Relaxed structures: Fm-3m Al(111) on Pm-3m PrB6(111)

13 cells of Al(111) on 3 of PrB6(111), with [13-4] along [1-21]; the film is strained by −0.1% and −0.1% in the plane and +0.2% along its normal. The learned potential PET-MAD placed the film on the substrate, for up to three pairs of terminations. DFT then relaxed up to 6 Å on each side of the interface, with the rest of the substrate held and the rest of the film rigid, and the same atoms of each slab alone.

The interface (Al78B90Pr15), relaxed in r2SCAN+rVV10:
183
Lattice="0 10.1288 0 -8.7718 -5.0644 0 0 0 38.4" pbc="T T F"
B -5.845 -0.928 7.23
B -6.653 0.464 7.234
B -5.04 0.465 7.228
B -0.805 0.464 7.234
B -8.769 4.136 7.23
B -2.921 4.136 7.23
B -7.965 5.529 7.228
B -3.729 5.528 7.234
B -2.117 5.529 7.228
Pr -2.931 -1.689 7.64
Pr -5.855 3.375 7.64
Pr -0.007 3.375 7.64
B -6.707 -3.871 7.966
B -5.847 -2.386 7.962
B -7.911 1.193 7.967
B -3.783 1.194 7.966
B -2.063 1.193 7.967
B -2.924 2.679 7.962
B -4.987 6.257 7.967
B -0.859 6.258 7.966
B 0 7.743 7.962
B -6.716 -2.873 9.445
B -4.983 -2.874 9.447
B -2.924 0.69 9.448
B -7.907 2.19 9.447
B -3.792 2.191 9.445
B -2.059 2.19 9.447
B -5.848 5.754 9.448
B -0.001 5.754 9.448
B -0.868 7.255 9.445
Pr -5.846 -0.005 10.004
Pr -8.77 5.059 10.004
Pr -2.922 5.059 10.004
B -7.895 -2.193 10.422
B -3.804 -2.193 10.423
B -2.927 -0.671 10.424
B -6.728 2.872 10.423
B -4.971 2.871 10.422
B -0.88 2.871 10.423
B -5.851 4.393 10.424
B -0.003 4.393 10.424
B -2.047 7.936 10.422
B -7.899 -1.183 11.864
B -3.799 -1.182 11.865
B -2.051 -1.183 11.864
B -5.847 2.368 11.865
B 0.001 2.368 11.865
B -6.723 3.882 11.865
B -4.975 3.881 11.864
B -0.875 3.882 11.865
B -2.923 7.433 11.865
Pr -5.848 -3.376 12.378
Pr -2.924 1.688 12.378
Pr 0 6.753 12.378
B -6.731 -0.497 12.828
B -4.972 -0.498 12.835
B -0.885 -0.511 12.839
B -5.852 1.022 12.839
B -0.006 1.014 12.837
B -7.903 4.552 12.827
B -3.797 4.555 12.836
B -2.04 4.559 12.838
B -2.916 6.079 12.828
B -5.861 -1.012 14.251
B -6.74 0.509 14.265
B -4.978 0.51 14.276
B -0.877 0.499 14.277
B -8.767 4.04 14.265
B -2.915 4.057 14.275
B -7.888 5.56 14.25
B -3.793 5.583 14.252
B -2.036 5.584 14.264
Pr -8.766 -1.685 14.915
Pr -2.932 -1.691 14.914
Pr -5.853 3.385 14.905
B -5.869 -2.367 15.207
B -6.708 6.224 15.207
B -4.962 6.27 15.203
B -7.905 1.175 15.262
B -3.812 1.185 15.263
B -2.046 1.172 15.262
B -8.754 2.703 15.265
B -2.914 2.709 15.263
B -0.88 6.261 15.264
B -6.742 -2.894 16.654
B -4.981 -2.844 16.655
B -2.936 0.653 16.69
B -7.867 2.193 16.73
B -3.816 2.216 16.685
B -2.021 2.198 16.687
B -5.813 5.733 16.653
B -0.013 5.724 16.73
B -0.885 7.287 16.728
Pr -5.987 -0.07 16.994
Pr -8.634 4.975 17
Pr -2.914 5.22 16.991
B -7.909 -2.261 17.668
B -3.849 -2.159 17.675
B -8.756 -0.72 17.736
B -0.856 2.808 17.742
B -6.679 2.896 17.739
B -4.92 2.919 17.747
B -5.777 4.413 17.681
B -2.094 7.955 17.738
B -3.004 -0.657 17.754
Al -2.921 1.684 18.879
Al -1.741 -0.784 19.615
Al -4.493 -0.527 19.609
Al -0.226 1.445 19.594
Al -5.657 1.899 19.618
Al -1.364 3.947 19.614
Al -4.054 4.146 19.609
Al -6.792 -2.115 19.662
Al -7.902 0.387 19.683
Al -8.08 3.082 19.691
Al -6.479 5.297 19.665
Al -1.561 6.66 19.676
Al -4.288 6.925 19.66
Al -3.758 -1.482 21.944
Al -2.538 3.225 21.944
Al -8.537 -2.558 21.96
Al -6.507 -0.676 21.959
Al -1.756 0.568 21.961
Al -4.452 1.217 21.957
Al -7.17 1.998 22.019
Al -5.227 3.969 21.96
Al -7.861 4.785 21.967
Al -0.509 5.175 22.007
Al -3.154 5.95 21.953
Al -5.841 6.724 22.008
Al -1.077 7.951 22.016
Al -7.403 -3.802 24.288
Al -5.378 -1.854 24.288
Al -8.078 -1.075 24.288
Al -3.354 0.093 24.288
Al -6.053 0.872 24.288
Al -8.752 1.652 24.288
Al -1.33 2.041 24.288
Al -4.029 2.82 24.288
Al -6.728 3.599 24.288
Al -2.005 4.768 24.288
Al -4.704 5.547 24.288
Al -2.679 7.495 24.288
Al -0.655 9.443 24.288
Al -6.953 -2.244 26.59
Al -2.23 -1.075 26.59
Al -4.929 -0.296 26.59
Al -7.628 0.483 26.59
Al -0.205 0.872 26.59
Al -2.904 1.652 26.59
Al -5.603 2.431 26.59
Al -8.302 3.21 26.59
Al -0.88 3.599 26.59
Al -3.579 4.379 26.59
Al -6.278 5.158 26.59
Al -1.555 6.326 26.59
Al -4.254 7.106 26.59
Al -8.526 -2.636 28.888
Al -3.803 -1.468 28.888
Al -6.502 -0.689 28.888
Al -1.779 0.48 28.888
Al -4.478 1.259 28.888
Al -7.177 2.038 28.888
Al -2.453 3.207 28.888
Al -5.152 3.986 28.888
Al -7.851 4.765 28.888
Al -0.429 5.155 28.888
Al -3.128 5.934 28.888
Al -5.827 6.713 28.888
Al -1.104 7.882 28.888
Al -7.407 -3.806 31.207
Al -5.382 -1.858 31.207
Al -8.081 -1.079 31.207
Al -3.358 0.09 31.207
Al -6.057 0.869 31.207
Al -8.756 1.648 31.207
Al -1.334 2.038 31.207
Al -4.033 2.817 31.207
Al -6.732 3.596 31.207
Al -2.009 4.765 31.207
Al -4.708 5.544 31.207
Al -2.683 7.492 31.207
Al -0.659 9.44 31.207

The strained slab of Fm-3m Al(111) alone (Al78), relaxed in r2SCAN+rVV10:
78
Lattice="0 10.1288 0 -8.7718 -5.0644 0 0 0 25.6" pbc="T T F"
Al -6.982 -2.202 7.05
Al -2.259 -1.033 7.05
Al -4.958 -0.254 7.05
Al -7.657 0.525 7.05
Al -0.235 0.915 7.05
Al -2.934 1.694 7.05
Al -5.633 2.473 7.05
Al -8.332 3.252 7.05
Al -0.91 3.642 7.05
Al -3.609 4.421 7.05
Al -6.308 5.2 7.05
Al -1.584 6.369 7.05
Al -4.283 7.148 7.05
Al -5.847 -3.377 9.377
Al -8.546 -2.598 9.377
Al -3.823 -1.429 9.377
Al -6.522 -0.65 9.377
Al -1.799 0.519 9.377
Al -4.498 1.298 9.377
Al -7.197 2.077 9.377
Al -2.474 3.246 9.377
Al -5.173 4.025 9.377
Al -7.872 4.804 9.377
Al -0.449 5.194 9.377
Al -3.148 5.973 9.377
Al -1.124 7.921 9.377
Al -7.424 -3.759 11.649
Al -5.4 -1.811 11.649
Al -8.099 -1.032 11.649
Al -3.375 0.137 11.649
Al -6.074 0.916 11.649
Al -1.351 2.085 11.649
Al -4.05 2.864 11.649
Al -6.749 3.643 11.649
Al -2.026 4.812 11.649
Al -4.725 5.591 11.649
Al -0.002 6.76 11.649
Al -2.701 7.539 11.649
Al -0.676 9.487 11.649
Al -6.974 -2.2 13.951
Al -2.251 -1.032 13.951
Al -4.95 -0.253 13.951
Al -7.649 0.526 13.951
Al -0.227 0.916 13.951
Al -2.926 1.695 13.951
Al -5.625 2.474 13.951
Al -8.324 3.253 13.951
Al -0.901 3.643 13.951
Al -3.6 4.422 13.951
Al -6.299 5.201 13.951
Al -1.576 6.37 13.951
Al -4.275 7.149 13.951
Al -5.848 -3.372 16.249
Al -8.547 -2.593 16.249
Al -3.824 -1.424 16.249
Al -6.523 -0.645 16.249
Al -1.8 0.524 16.249
Al -4.499 1.303 16.249
Al -7.198 2.082 16.249
Al -2.474 3.251 16.249
Al -5.173 4.03 16.249
Al -7.873 4.809 16.249
Al -0.45 5.198 16.249
Al -3.149 5.978 16.249
Al -1.125 7.925 16.249
Al -7.428 -3.762 18.569
Al -5.404 -1.814 18.569
Al -8.103 -1.035 18.569
Al -3.379 0.133 18.569
Al -6.078 0.912 18.569
Al -1.355 2.081 18.569
Al -4.054 2.86 18.569
Al -6.753 3.639 18.569
Al -2.03 4.808 18.569
Al -4.729 5.587 18.569
Al -0.005 6.756 18.569
Al -2.704 7.535 18.569
Al -0.68 9.483 18.569
